Relaxed point defects in SrIn2As2 (P63/mmc)

Each is one defect in a periodic cell, named by the atoms that it adds and removes. Nearby atoms may have rearranged, and its site needn't be the most stable one. Unless it was free, the lattice is the bulk crystal's, which may come from another functional.

One interstitial As atom (As29In28Sr14, charge +2, atomic moments summing to 0.5 μB), relaxed in r2SCAN+rVV10:
71
Lattice="-8.4571 7.3241 0 -10.5714 -3.6621 0 -2.1143 3.6621 18.1338" pbc="T T T"
As -12.881 2.54 1.849
As -16.987 2.263 1.876
As -4.025 2.466 1.893
As -10.603 6.042 1.939
As -10.573 -1.151 2.031
As -6.428 -1.143 1.969
As -8.484 2.339 1.978
As -8.449 0.02 3.068
In -2.101 1.129 3.202
In -14.833 1.214 3.15
In -11.013 1.395 3.232
In -5.984 1.42 3.218
In -16.983 4.464 3.238
In -8.542 4.812 3.182
In -12.729 4.937 3.185
In -14.834 1.204 5.938
In -10.635 1.221 5.983
In -6.355 1.218 5.981
In -2.166 1.175 5.964
In -16.951 4.847 5.994
In -12.713 4.85 5.954
In -8.5 4.877 5.951
As -10.602 -1.234 7.048
As -12.742 2.432 7.124
As -8.486 2.415 7.053
As -4.235 2.438 7.113
As -14.832 6.093 7.052
As -10.604 6.069 7.115
As -6.37 6.062 7.107
Sr -12.708 -0.015 9.097
Sr -8.487 -0.02 9.086
Sr -14.838 3.646 9.098
Sr -10.601 3.638 9.092
Sr -6.372 3.635 9.09
Sr -12.714 7.302 9.083
Sr -8.49 7.302 9.084
As -14.83 1.193 11.029
As -10.594 1.197 11.031
As -6.367 1.201 11.024
As -16.948 4.866 11.026
As -12.716 4.867 11.028
As -8.483 4.86 11.024
As -10.603 8.527 11.021
In -12.708 2.422 12.168
In -8.472 2.418 12.18
In -4.246 2.414 12.197
In -19.054 6.077 12.185
In -14.825 6.086 12.179
In -10.586 6.086 12.173
In -6.36 6.082 12.179
In -12.724 2.431 14.928
In -8.479 2.407 14.943
In -14.835 6.107 14.944
In -10.57 6.106 14.936
In -6.347 6.084 14.943
In -4.246 2.413 14.971
In -19.07 6.069 14.951
As -10.634 1.199 16.093
As -16.95 4.869 16.116
As -12.707 4.892 16.073
As -8.469 4.851 16.09
As -4.249 4.867 16.131
As -14.839 8.529 16.147
As -10.596 8.516 16.161
Sr -10.61 3.649 17.952
Sr -14.78 3.71 17.976
Sr -8.453 7.234 18.03
Sr -17.028 7.333 18.009
Sr -2.161 3.642 18.079
Sr -6.355 3.657 18.058
Sr -12.731 7.301 18.069

One interstitial As atom (As29In28Sr14, charge -2, atomic moments summing to 0.5 μB), loosely relaxed in r2SCAN+rVV10:
71
Lattice="-8.4571 7.3241 0 -10.5714 -3.6621 0 -2.1143 3.6621 18.1338" pbc="T T T"
Sr -8.399 0.049 0.008
Sr -10.517 3.704 0.037
As -10.584 -1.161 1.841
As -6.218 -1.138 1.8
As -16.862 2.427 1.84
As -4.149 2.503 1.907
As -12.64 2.499 1.989
As -8.413 2.472 1.962
As -10.488 6.151 1.967
In -16.878 4.926 2.95
In -10.53 1.222 3.125
In -14.782 1.273 3.128
In -6.253 1.264 3.108
In -2.051 1.276 3.146
In -8.375 4.948 3.145
In -12.663 4.975 3.155
As -15.684 5.601 5.361
In -17.923 4.32 5.586
In -6.439 1.036 5.888
In -10.62 1.105 5.911
In -14.862 1.219 5.922
In -2.233 1.213 5.94
In -8.421 4.813 5.93
In -12.764 4.898 5.951
As -8.499 2.331 7.045
As -12.706 2.417 7.036
As -4.339 2.428 7.066
As -10.516 6.065 7.055
As -10.759 -1.229 7.217
As -6.36 5.984 7.215
As -14.498 6.189 7.562
Sr -8.464 -0.078 8.97
Sr -14.801 3.619 9.048
Sr -10.581 3.636 8.977
Sr -12.774 0.022 9.052
Sr -6.386 3.559 9.055
Sr -8.44 7.298 9.071
Sr -12.489 7.402 9.18
As -10.55 1.209 10.997
As -6.332 1.185 11.047
As -16.901 4.873 11.042
As -12.643 4.855 11.03
As -8.464 4.85 11.029
As -14.813 1.21 11.062
As -10.502 8.573 11.12
In -12.641 2.421 12.195
In -8.439 2.412 12.202
In -4.224 2.429 12.218
In -18.959 6.135 12.23
In -14.757 6.067 12.18
In -10.54 6.076 12.217
In -6.353 6.093 12.193
In -12.606 2.481 14.973
In -8.392 2.453 14.98
In -4.169 2.466 14.983
In -14.728 6.126 14.957
In -10.507 6.131 14.984
In -6.295 6.137 14.964
In -18.968 6.154 14.999
As -16.866 4.919 16.135
As -8.402 4.896 16.136
As -4.169 4.928 16.117
As -14.739 8.557 16.146
As -10.52 8.571 16.149
As -10.517 1.265 16.171
As -12.627 4.921 16.152
Sr -12.638 0.034 18.109
Sr -14.767 3.742 18.095
Sr -6.225 3.723 18.093
Sr -8.406 7.316 18.108
Sr -16.844 7.363 18.13

Sr in place of one In atom (As28In27Sr15, charge +1), loosely relaxed in r2SCAN+rVV10:
70
Lattice="-8.4571 7.3241 0 -10.5714 -3.6621 0 -2.1143 3.6621 18.1338" pbc="T T T"
As -10.616 -1.196 1.898
As -6.309 -1.199 1.903
As -16.912 2.42 1.925
As -8.47 2.428 1.947
As -12.69 2.466 1.944
As -4.232 2.452 1.948
As -10.548 6.105 1.954
In -14.824 1.228 3.064
In -10.609 1.207 3.06
In -6.341 1.212 3.061
In -2.116 1.244 3.062
In -12.693 4.916 3.066
In -8.432 4.87 3.068
Sr -16.928 4.92 3.627
In -14.718 1.179 5.846
In -2.199 1.153 5.845
In -10.549 1.293 5.847
In -6.365 1.306 5.846
In -12.66 4.816 5.851
In -8.549 4.872 5.851
In -16.924 4.865 6.855
As -10.651 -1.186 7.025
As -6.334 5.999 7.042
As -14.732 6.151 7.037
As -12.667 2.42 7.089
As -4.226 2.432 7.084
As -8.45 2.464 7.087
As -10.604 6.09 7.087
Sr -12.707 -0.002 9.104
Sr -8.466 0.092 9.148
Sr -6.334 3.631 9.112
Sr -10.571 3.655 9.066
Sr -12.676 7.33 9.104
Sr -8.548 7.261 9.15
Sr -14.711 3.608 9.151
As -10.585 1.226 11.041
As -16.916 4.873 10.973
As -12.665 4.884 11.04
As -8.459 4.858 11.038
As -10.579 8.545 11.046
As -14.801 1.206 11.054
As -6.334 1.214 11.052
In -12.678 2.445 12.228
In -8.452 2.425 12.229
In -4.219 2.432 12.24
In -19.007 6.096 12.197
In -14.798 6.079 12.2
In -10.55 6.097 12.23
In -6.345 6.107 12.205
In -12.673 2.447 14.991
In -8.442 2.436 14.992
In -4.216 2.441 15.002
In -19.014 6.102 14.97
In -14.795 6.096 14.975
In -10.553 6.103 14.995
In -6.334 6.109 14.981
As -10.57 1.217 16.126
As -16.921 4.888 16.134
As -12.684 4.89 16.135
As -8.448 4.875 16.137
As -4.223 4.89 16.131
As -14.796 8.533 16.138
As -10.56 8.55 16.138
Sr -12.673 0.01 18.113
Sr -14.814 3.68 18.1
Sr -10.573 3.653 18.101
Sr -6.319 3.669 18.106
Sr -16.926 7.333 18.107
Sr -12.679 7.33 18.103
Sr -8.462 7.313 18.113

Sr in place of one As atom (As27In28Sr15, charge +1), relaxed in r2SCAN+rVV10:
70
Lattice="-8.4571 7.3241 0 -10.5714 -3.6621 0 -2.1143 3.6621 18.1338" pbc="T T T"
Sr -6.356 3.757 0.056
As -6.421 -1.114 1.89
As -8.528 2.515 1.922
As -10.241 6.333 1.875
As -4.235 2.534 1.959
As -12.6 2.556 1.961
As -17.012 2.666 2.014
In -10.562 0.889 2.745
In -12.603 5.085 3.036
In -14.745 1.347 3.129
In -6.461 1.307 3.097
In -8.416 4.85 3.187
Sr -10.497 -2.455 3.56
In -3.259 0.6 3.557
In -15.551 4.335 3.706
In -10.611 1.257 5.608
In -14.827 1.221 5.914
In -6.403 1.253 5.899
In -12.823 4.857 5.865
In -8.501 4.873 5.967
In -2.303 1.151 6.108
In -16.811 4.863 6.122
As -10.628 -1.249 6.878
As -12.674 2.414 7.003
As -8.544 2.405 7.04
As -10.645 6.026 7.126
As -4.328 2.467 7.155
As -6.355 6.052 7.156
As -14.759 6.179 7.177
Sr -12.7 0.015 9.03
Sr -8.5 0.01 9.043
Sr -8.484 7.317 9.046
Sr -10.61 3.635 9.073
Sr -6.41 3.642 9.106
Sr -14.783 3.652 9.05
Sr -12.69 7.337 9.147
As -14.816 1.229 11.011
As -10.584 1.219 11.027
As -6.374 1.217 11.049
As -16.925 4.89 10.993
As -12.708 4.887 11.044
As -8.484 4.898 11.018
As -10.569 8.571 11.039
In -12.697 2.439 12.183
In -8.467 2.464 12.195
In -4.239 2.461 12.185
In -19.007 6.108 12.187
In -14.824 6.098 12.208
In -10.578 6.11 12.185
In -6.351 6.119 12.174
In -12.661 2.528 14.944
In -8.397 2.547 14.962
In -4.219 2.503 14.957
In -10.544 6.124 14.95
In -18.973 6.163 14.955
In -14.8 6.168 14.984
In -6.335 6.194 14.957
As -10.524 1.323 16.098
As -12.683 4.951 16.142
As -4.22 4.977 16.124
As -14.788 8.618 16.147
As -10.542 8.574 16.078
As -16.911 4.944 16.182
As -8.43 4.968 16.162
Sr -12.613 0.023 17.811
Sr -6.298 3.745 18.114
Sr -14.806 3.765 18.115
Sr -10.556 3.777 18.061
Sr -16.905 7.407 18.126
Sr -12.668 7.434 18.094

Sr in place of one As atom (As27In28Sr15, charge +3), relaxed in r2SCAN+rVV10:
70
Lattice="-8.4571 7.3241 0 -10.5714 -3.6621 0 -2.1143 3.6621 18.1338" pbc="T T T"
As -16.814 2.297 1.904
As -4.214 2.372 1.928
As -10.539 5.88 1.89
As -6.378 -1.302 1.962
As -12.582 2.198 2.004
As -8.556 2.273 1.986
In -16.983 4.722 2.948
In -2.29 0.884 3.064
In -6.373 1.166 3.147
In -12.773 4.793 3.095
In -8.316 4.84 3.083
In -14.75 1.109 3.175
Sr -10.787 -0.257 3.536
In -10.537 2.922 3.805
In -16.885 4.88 5.791
In -14.818 1.231 5.937
In -6.35 1.246 5.917
In -2.181 1.216 5.883
In -12.703 4.902 5.927
In -8.443 4.896 5.917
In -10.575 1.505 6.292
As -10.573 -1.124 6.843
As -14.827 6.113 7.011
As -10.559 6.121 7.032
As -6.345 6.158 7.037
As -4.227 2.444 7.073
As -12.79 2.536 7.207
As -8.35 2.533 7.211
Sr -12.702 0.012 9.09
Sr -8.441 0.015 9.081
Sr -6.293 3.715 9.146
Sr -12.694 7.323 9.074
Sr -8.457 7.348 9.06
Sr -14.845 3.712 9.158
Sr -10.568 3.721 9.154
As -10.562 1.223 11.002
As -6.335 1.222 11.026
As -16.943 4.908 11.048
As -8.444 4.911 11.049
As -10.572 8.55 11.009
As -14.777 1.238 11.052
As -12.689 4.902 11.054
In -12.651 2.449 12.189
In -8.446 2.443 12.177
In -4.212 2.443 12.188
In -19.044 6.125 12.194
In -14.798 6.118 12.203
In -10.56 6.122 12.196
In -6.323 6.118 12.203
In -12.648 2.331 14.948
In -8.448 2.337 14.949
In -4.218 2.348 14.956
In -19.042 6.031 14.959
In -14.797 6.018 14.962
In -10.552 6.016 14.958
In -6.303 6.027 14.963
As -16.939 4.813 16.121
As -12.679 4.764 16.124
As -8.434 4.792 16.105
As -4.198 4.786 16.133
As -14.794 8.461 16.123
As -10.572 8.459 16.136
As -10.562 1.128 16.161
Sr -14.89 3.583 17.95
Sr -10.498 3.586 17.986
Sr -12.698 7.169 18.016
Sr -6.321 3.566 18.063
Sr -16.857 7.234 18.098
Sr -8.491 7.202 18.07
Sr -10.553 10.852 18.071

Sr in place of one As atom (As27In28Sr15, charge -1), relaxed in r2SCAN+rVV10:
70
Lattice="-8.4571 7.3241 0 -10.5714 -3.6621 0 -2.1143 3.6621 18.1338" pbc="T T T"
Sr -4.172 -0.047 0.031
Sr -10.59 3.588 0.03
Sr -6.375 3.608 0.033
Sr -8.452 7.304 0.088
As -6.335 -1.214 1.854
As -16.777 2.411 1.927
As -12.662 2.328 1.992
As -8.53 2.378 1.978
As -4.344 2.361 1.972
As -10.563 5.983 2.023
In -1.948 1.27 2.758
In -17.121 4.967 2.75
Sr -10.576 0.176 3.065
In -14.762 1.122 3.148
In -6.419 1.169 3.135
In -12.853 4.89 3.095
In -8.276 4.924 3.088
In -10.554 3.207 4.117
In -2.089 1.219 5.69
In -16.943 4.868 5.69
In -14.806 1.168 5.931
In -6.366 1.169 5.922
In -12.73 4.841 5.918
In -8.443 4.833 5.926
In -10.568 1.088 6.112
As -4.205 2.364 7.046
As -10.578 6.095 7.003
As -6.327 6.095 7.045
As -14.854 6.047 7.071
As -10.561 -1.382 7.176
As -12.726 2.415 7.175
As -8.416 2.419 7.19
Sr -12.682 -0.078 9.032
Sr -10.572 3.635 9.028
Sr -6.294 3.63 9.041
Sr -12.687 7.27 8.996
Sr -8.461 -0.062 9.062
Sr -14.833 3.637 9.063
Sr -8.458 7.229 9.059
As -14.785 1.17 11.037
As -10.576 1.174 11.022
As -6.331 1.163 11.036
As -12.679 4.839 11.03
As -10.584 8.471 11.032
As -16.921 4.835 11.068
As -8.458 4.817 11.055
In -12.669 2.399 12.193
In -8.446 2.369 12.199
In -4.214 2.386 12.205
In -10.566 6.045 12.227
In -6.326 6.04 12.201
In -19.045 6.057 12.192
In -14.776 6.051 12.211
In -12.672 2.382 14.971
In -8.449 2.371 14.981
In -4.211 2.38 14.983
In -14.787 6.045 14.993
In -6.311 6.048 14.972
In -19.064 6.051 14.973
In -10.575 6.051 15.017
As -16.947 4.839 16.124
As -8.43 4.83 16.136
As -10.585 1.159 16.162
As -12.704 4.792 16.209
As -4.205 4.821 16.158
As -14.787 8.494 16.153
As -10.586 8.505 16.194
Sr -14.968 3.596 18.091
Sr -10.474 3.623 18.052
Sr -16.876 7.292 18.127

Sr in place of one As atom (As27In28Sr15, charge +2, atomic moments summing to 0.4 μB), relaxed in r2SCAN+rVV10:
70
Lattice="-8.4571 7.3241 0 -10.5714 -3.6621 0 -2.1143 3.6621 18.1338" pbc="T T T"
Sr -6.387 3.749 -0.001
As -6.314 -1.13 1.894
As -12.642 2.517 1.938
As -8.536 2.513 1.918
As -4.282 2.554 1.918
As -10.373 6.298 1.931
As -17.018 2.667 1.986
In -10.586 0.885 2.762
In -14.791 1.328 3.123
In -6.477 1.301 3.104
In -12.552 4.977 3.07
In -8.428 4.854 3.184
In -3.25 0.743 3.548
Sr -10.508 -2.469 3.595
In -15.645 4.395 3.639
In -10.599 1.281 5.607
In -14.819 1.246 5.916
In -6.389 1.259 5.909
In -12.724 4.892 5.902
In -8.478 4.879 5.966
In -2.294 1.164 6.147
In -16.769 4.844 6.156
As -10.593 -1.24 6.843
As -12.659 2.429 6.994
As -8.529 2.412 7.03
As -4.321 2.491 7.153
As -10.6 6.05 7.151
As -6.343 6.053 7.166
As -14.725 6.18 7.162
Sr -12.687 0.027 9.038
Sr -8.477 0.017 9.056
Sr -10.596 3.638 9.089
Sr -6.402 3.646 9.132
Sr -14.765 3.659 9.074
Sr -8.467 7.329 9.083
Sr -12.682 7.347 9.169
As -14.804 1.232 11.012
As -10.576 1.22 11.022
As -16.914 4.896 11.004
As -12.693 4.891 11.046
As -8.479 4.9 11.027
As -10.562 8.58 11.04
As -6.369 1.221 11.059
In -12.685 2.442 12.182
In -8.468 2.462 12.198
In -4.231 2.467 12.182
In -19.002 6.116 12.192
In -14.81 6.099 12.209
In -10.571 6.12 12.188
In -6.342 6.118 12.175
In -12.665 2.517 14.941
In -4.23 2.498 14.947
In -8.426 2.526 14.964
In -10.559 6.121 14.951
In -18.996 6.159 14.958
In -14.802 6.151 14.98
In -6.345 6.181 14.953
As -10.554 1.307 16.116
As -12.684 4.934 16.146
As -4.224 4.967 16.114
As -14.797 8.607 16.13
As -10.567 8.573 16.082
As -16.924 4.933 16.167
As -8.448 4.955 16.152
Sr -12.658 -0.001 17.841
Sr -6.303 3.74 18.054
Sr -14.817 3.752 18.077
Sr -10.549 3.754 18.066
Sr -16.913 7.396 18.077
Sr -12.694 7.404 18.069

In in place of one As atom (As27In29Sr14, charge +1, atomic moments summing to 0.5 μB), loosely relaxed in r2SCAN+rVV10:
70
Lattice="-8.4571 7.3241 0 -10.5714 -3.6621 0 -2.1143 3.6621 18.1338" pbc="T T T"
Sr -12.751 0.019 0.002
Sr -8.405 0.061 0.019
Sr -8.478 7.236 0.024
As -4.285 2.409 1.949
As -8.411 2.546 1.942
As -6.302 -1.211 1.969
As -16.853 2.395 1.958
As -12.741 2.452 1.962
As -10.608 5.99 1.966
In -10.572 -1.215 2.443
In -2.292 1.045 3.094
In -10.536 1.469 3.094
In -14.782 1.146 3.166
In -6.398 1.229 3.154
In -16.663 4.724 3.169
In -12.706 4.834 3.176
In -8.433 4.931 3.161
In -14.812 1.219 5.939
In -6.366 1.235 5.925
In -2.157 1.213 5.902
In -10.586 1.275 5.9
In -12.705 4.885 5.946
In -8.475 4.894 5.935
In -16.939 4.897 5.962
As -10.598 -1.197 7.033
As -12.697 2.445 7.104
As -4.244 2.437 7.095
As -8.455 2.457 7.1
As -14.81 6.118 7.089
As -10.583 6.11 7.099
As -6.345 6.113 7.092
Sr -12.691 0.001 9.071
Sr -8.466 0.01 9.073
Sr -14.8 3.674 9.085
Sr -10.569 3.666 9.078
Sr -6.346 3.672 9.085
Sr -12.687 7.332 9.089
Sr -8.46 7.337 9.074
As -14.795 1.231 11.038
As -10.574 1.223 11.042
As -12.675 4.888 11.042
As -6.342 1.227 11.056
As -16.914 4.891 11.059
As -8.453 4.891 11.058
As -10.566 8.55 11.061
In -12.673 2.447 12.207
In -8.454 2.443 12.214
In -4.213 2.457 12.211
In -19.014 6.116 12.224
In -14.775 6.104 12.213
In -10.558 6.108 12.222
In -6.323 6.106 12.22
In -12.682 2.437 14.982
In -8.468 2.425 14.994
In -4.22 2.454 14.985
In -19.036 6.126 15.007
In -14.772 6.096 14.985
In -10.569 6.083 14.999
In -6.313 6.102 14.997
As -16.908 4.892 16.148
As -14.801 8.543 16.14
As -10.609 1.24 16.209
As -12.687 4.85 16.191
As -8.451 4.869 16.153
As -4.206 4.885 16.195
As -10.581 8.54 16.156
Sr -6.327 3.642 18.112
Sr -16.918 7.348 18.104
Sr -12.712 7.297 18.099
Sr -8.443 7.325 18.08

As in place of one Sr atom (As29In28Sr13, charge +1), relaxed in r2SCAN+rVV10:
70
Lattice="-8.4571 7.3241 0 -10.5714 -3.6621 0 -2.1143 3.6621 18.1338" pbc="T T T"
Sr -12.681 -0.025 0.02
Sr -8.491 -0.036 0.012
Sr -4.261 0.003 0.013
Sr -10.594 3.643 0.009
Sr -14.842 3.654 0.012
Sr -6.363 3.694 0.022
As -10.575 -1.236 1.913
As -16.952 2.468 1.906
As -10.418 6.202 1.862
As -6.368 -1.208 1.961
As -12.696 2.43 1.957
As -8.472 2.443 1.956
As -4.238 2.447 1.962
In -10.586 1.184 3.119
In -6.367 1.234 3.134
In -14.874 1.25 3.113
In -2.095 1.309 3.132
In -16.979 4.86 3.101
In -12.764 4.853 3.079
In -8.394 4.873 3.129
In -14.815 1.233 5.894
In -10.578 1.231 5.895
In -6.358 1.243 5.908
In -2.123 1.222 5.914
In -16.923 4.887 5.879
In -12.637 4.925 5.895
In -8.469 4.895 5.913
As -12.681 2.476 7.043
As -14.78 6.105 7.039
As -10.564 -1.216 7.071
As -8.462 2.454 7.088
As -4.225 2.454 7.077
As -10.553 6.117 7.098
As -6.342 6.114 7.083
Sr -12.666 0.02 9.018
Sr -8.456 -0.009 9.042
Sr -14.788 3.684 9.045
Sr -6.345 3.672 9.049
Sr -12.686 7.335 9.049
Sr -10.561 3.665 9.078
Sr -8.433 7.343 9.064
As -14.771 1.231 11.012
As -10.561 1.216 11.047
As -6.356 1.217 11.005
As -10.558 8.569 11.018
As -16.897 4.875 11.087
As -12.661 4.897 11.085
As -8.447 4.91 11.112
In -4.229 2.44 12.136
In -12.662 2.435 12.226
In -8.433 2.439 12.223
In -19.016 6.104 12.232
In -14.775 6.125 12.224
In -6.262 6.079 12.21
In -10.556 6.176 12.218
In -4.313 2.395 14.893
In -12.607 2.382 15.015
In -8.475 2.404 14.998
In -14.806 6.102 14.999
In -10.606 6.055 15.033
In -6.406 6.114 15.019
In -19.022 6.163 15.023
As -10.557 1.209 16.216
As -4.103 4.732 16.244
As -16.918 4.868 16.173
As -12.712 4.855 16.17
As -8.481 4.885 16.183
As -14.817 8.546 16.181
As -10.646 8.725 16.237
As -11.138 10.667 17.985

As in place of one Sr atom (As29In28Sr13, charge -3), loosely relaxed in r2SCAN+rVV10:
70
Lattice="-8.4571 7.3241 0 -10.5714 -3.6621 0 -2.1143 3.6621 18.1338" pbc="T T T"
Sr -14.845 3.677 0.014
Sr -6.401 3.716 0.031
Sr -10.543 3.76 0.023
Sr -8.566 -0.115 0.059
As -6.29 -1.212 1.983
As -12.688 2.434 1.973
As -8.478 2.44 1.995
As -16.942 2.488 1.968
As -4.262 2.465 1.99
As -10.551 -1.161 2.127
As -10.615 6.053 2.058
In -6.36 1.225 3.133
In -2.123 1.206 3.062
In -14.859 1.277 3.117
In -16.891 4.91 3.138
In -8.47 4.915 3.12
In -10.597 1.249 3.213
In -12.67 4.845 3.201
In -14.771 1.195 5.905
In -6.339 1.19 5.929
In -2.123 1.192 5.861
In -16.883 4.851 5.915
In -8.436 4.851 5.905
In -10.573 1.27 5.973
In -12.731 4.815 5.964
As -10.566 -1.241 7.072
As -8.417 2.434 7.147
As -4.211 2.417 7.108
As -10.56 6.067 7.088
As -6.308 6.065 7.12
As -12.699 2.4 7.203
As -14.797 6.087 7.155
Sr -8.458 -0.037 9.035
Sr -12.651 7.299 9.036
Sr -8.428 7.295 9.007
Sr -12.661 -0.045 9.09
Sr -14.799 3.629 9.106
Sr -10.554 3.647 9.065
Sr -6.302 3.638 9.083
As -10.511 1.192 10.998
As -6.342 1.164 10.97
As -16.909 4.864 11.032
As -12.671 4.885 10.999
As -8.438 4.858 10.988
As -10.506 8.479 10.985
As -14.777 1.185 11.087
In -4.192 2.315 12.147
In -12.6 2.435 12.175
In -8.389 2.432 12.214
In -10.531 6.046 12.228
In -19.007 6.083 12.234
In -14.776 6.077 12.214
In -6.351 6.083 12.217
In -4.2 2.301 14.899
In -12.561 2.515 14.941
In -8.478 2.407 15.003
In -19.063 6.135 15.028
In -14.797 6.09 15.01
In -6.503 6.124 14.995
In -10.553 6.182 15.012
As -4.212 4.864 15.628
As -14.789 8.544 16.147
As -10.575 1.222 16.166
As -16.944 4.892 16.164
As -12.68 4.911 16.163
As -8.524 4.858 16.213
As -10.578 8.579 16.178
As -3.216 4.476 17.82
Sr -14.77 3.597 18.121
Sr -6.162 3.722 18.079

As in place of one Sr atom (As29In28Sr13, charge -5), loosely relaxed in r2SCAN+rVV10:
70
Lattice="-8.4571 7.3241 0 -10.5714 -3.6621 0 -2.1143 3.6621 18.1338" pbc="T T T"
Sr -12.654 -0.162 0.006
Sr -4.219 -0.048 0.029
Sr -6.397 3.69 0.006
As -9.847 6.529 1.331
As -12.728 2.444 1.902
As -6.432 -1.255 1.971
As -8.503 2.44 1.971
As -4.266 2.373 2.016
As -10.629 -1.054 2.214
As -16.71 2.3 2.205
In -12.432 5.082 2.877
In -8.45 4.957 3.025
In -2.101 1.119 3.063
In -6.432 1.171 3.103
In -17.001 4.828 3.081
In -10.659 1.379 3.198
In -14.625 1.129 3.254
In -12.805 4.785 5.735
In -8.531 4.864 5.837
In -2.168 1.123 5.86
In -6.396 1.167 5.907
In -16.942 4.868 5.876
In -14.734 1.144 6.003
In -10.657 1.282 5.965
As -10.635 -1.229 7.059
As -4.236 2.339 7.126
As -8.47 2.442 7.112
As -10.636 6.023 7.081
As -6.354 6.048 7.057
As -14.838 6.067 7.126
As -12.725 2.437 7.255
Sr -8.495 -0.009 9.038
Sr -6.336 3.616 9.035
Sr -8.497 7.296 8.981
Sr -12.718 -0.053 9.134
Sr -14.864 3.629 9.083
Sr -10.606 3.631 9.085
Sr -12.695 7.235 9.056
As -8.472 4.872 10.872
As -6.319 1.161 10.989
As -12.74 4.841 11.008
As -16.968 4.883 10.979
As -10.594 8.436 11.017
As -14.858 1.173 11.053
As -10.58 1.19 11.074
In -8.385 2.476 12.128
In -12.731 2.425 12.25
In -19.085 6.018 12.215
In -14.825 6.06 12.222
In -6.44 6.101 12.18
In -4.201 2.365 12.263
In -10.561 5.932 12.37
In -8.314 2.595 14.885
In -12.764 2.372 15.049
In -19.031 6.138 14.989
In -14.817 6.06 15.034
In -6.48 6.067 14.97
In -4.159 2.399 15.085
In -10.673 6.49 15.19
As -10.415 1.339 15.819
As -4.38 4.878 16.071
As -14.814 8.525 16.143
As -12.733 4.819 16.17
As -16.954 4.871 16.152
As -8.568 4.906 16.198
As -10.48 9.277 16.679
As -12.283 0.32 18.115
Sr -10.745 3.42 18.092
Sr -17.237 7.313 18.123
Sr -12.676 7.363 18.114

As in place of one Sr atom (As29In28Sr13, charge -2, atomic moments summing to 0.5 μB), loosely relaxed in r2SCAN+rVV10:
70
Lattice="-8.4571 7.3241 0 -10.5714 -3.6621 0 -2.1143 3.6621 18.1338" pbc="T T T"
As -9.588 6.615 0.093
As -10.576 -1.205 1.948
As -6.364 -1.215 1.947
As -12.68 2.422 1.936
As -16.92 2.458 1.942
As -4.238 2.462 1.943
As -8.455 2.455 1.961
As -10.488 6.166 2.351
In -10.57 1.188 3.121
In -6.345 1.231 3.106
In -14.847 1.272 3.11
In -12.75 4.842 3.102
In -16.968 4.871 3.089
In -2.109 1.395 3.196
In -8.325 4.844 3.202
In -14.777 1.233 5.896
In -6.332 1.24 5.899
In -10.555 1.268 5.902
In -16.912 4.905 5.884
In -12.685 4.898 5.892
In -2.108 1.294 5.956
In -8.404 4.884 5.963
As -10.536 -1.179 7.114
As -8.426 2.442 7.124
As -12.667 2.463 7.098
As -4.235 2.472 7.125
As -14.785 6.122 7.081
As -10.553 6.129 7.06
As -6.299 6.136 7.115
Sr -10.559 3.681 9.04
Sr -8.44 7.35 9.045
Sr -12.67 0.022 9.073
Sr -8.434 0.022 9.075
Sr -14.779 3.678 9.062
Sr -6.319 3.687 9.079
Sr -12.668 7.343 9.06
As -14.784 1.241 11.032
As -10.555 1.248 11.006
As -6.327 1.237 11.024
As -16.897 4.908 10.998
As -12.678 4.896 10.999
As -8.448 4.89 10.966
As -10.551 8.557 11.022
In -12.654 2.464 12.217
In -8.433 2.471 12.212
In -4.206 2.454 12.231
In -18.996 6.13 12.204
In -14.776 6.114 12.199
In -10.541 6.091 12.176
In -6.351 6.129 12.176
In -10.522 6.081 14.949
In -6.344 6.083 14.948
In -12.679 2.431 15
In -8.54 2.398 14.997
In -4.231 2.435 15.021
In -19.025 6.11 14.989
In -14.795 6.085 14.984
As -16.912 4.864 16.134
As -12.668 4.897 16.13
As -4.244 4.903 16.084
As -14.845 8.528 16.117
As -10.556 8.509 16.056
As -10.628 1.191 16.179
As -8.444 4.858 16.156
Sr -14.766 3.588 18.089
Sr -10.603 3.621 18.101
Sr -6.257 3.617 18.127
Sr -16.981 7.31 18.101
Sr -12.693 7.396 18.124
Sr -8.52 7.389 18.086

As in place of one Sr atom (As29In28Sr13, charge -4, atomic moments summing to 0.5 μB), loosely relaxed in r2SCAN+rVV10:
70
Lattice="-8.4571 7.3241 0 -10.5714 -3.6621 0 -2.1143 3.6621 18.1338" pbc="T T T"
Sr -12.665 -0.06 0.011
Sr -4.225 -0.005 0.002
Sr -6.375 3.673 0.005
As -10.134 6.393 1.513
As -12.7 2.455 1.929
As -6.387 -1.227 1.964
As -8.498 2.445 1.973
As -4.265 2.437 1.998
As -16.898 2.471 1.958
As -10.604 -1.123 2.058
In -8.468 4.939 3.047
In -12.452 5.073 2.971
In -6.401 1.205 3.104
In -2.119 1.21 3.087
In -14.798 1.291 3.125
In -16.969 4.904 3.095
In -10.645 1.268 3.176
In -12.806 4.778 5.792
In -2.156 1.146 5.879
In -14.781 1.178 5.911
In -6.389 1.169 5.9
In -10.641 1.256 5.947
In -16.942 4.871 5.886
In -8.522 4.871 5.856
As -10.615 -1.242 7.075
As -8.469 2.439 7.1
As -4.243 2.381 7.085
As -10.633 6.036 7.078
As -14.849 6.078 7.131
As -6.368 6.062 7.057
As -12.734 2.397 7.21
Sr -6.332 3.624 9.038
Sr -12.7 7.256 9.048
Sr -8.492 7.288 9.008
Sr -12.709 -0.064 9.115
Sr -8.494 -0.013 9.056
Sr -14.865 3.616 9.07
Sr -10.607 3.629 9.072
As -8.45 4.857 10.91
As -6.328 1.174 11.015
As -12.748 4.836 10.985
As -16.96 4.867 11.022
As -10.588 8.441 11.023
As -14.833 1.167 11.056
As -10.58 1.185 11.067
In -12.712 2.424 12.225
In -4.196 2.364 12.245
In -8.412 2.464 12.169
In -19.079 6.026 12.238
In -14.816 6.061 12.217
In -6.403 6.074 12.227
In -10.57 5.925 12.322
In -8.406 2.515 14.943
In -12.66 2.435 15.014
In -4.152 2.406 15.045
In -6.33 6.019 15.032
In -19.038 6.104 15.032
In -14.791 6.072 15.019
In -10.604 6.447 15.115
As -10.476 1.263 16.034
As -14.781 8.544 16.135
As -4.159 4.843 16.216
As -16.921 4.864 16.157
As -12.694 4.861 16.171
As -8.51 4.901 16.183
As -10.536 9.043 16.6
As -12.686 0.198 18.07
Sr -10.656 3.553 18.103
Sr -16.99 7.335 18.118
Sr -12.69 7.333 18.123
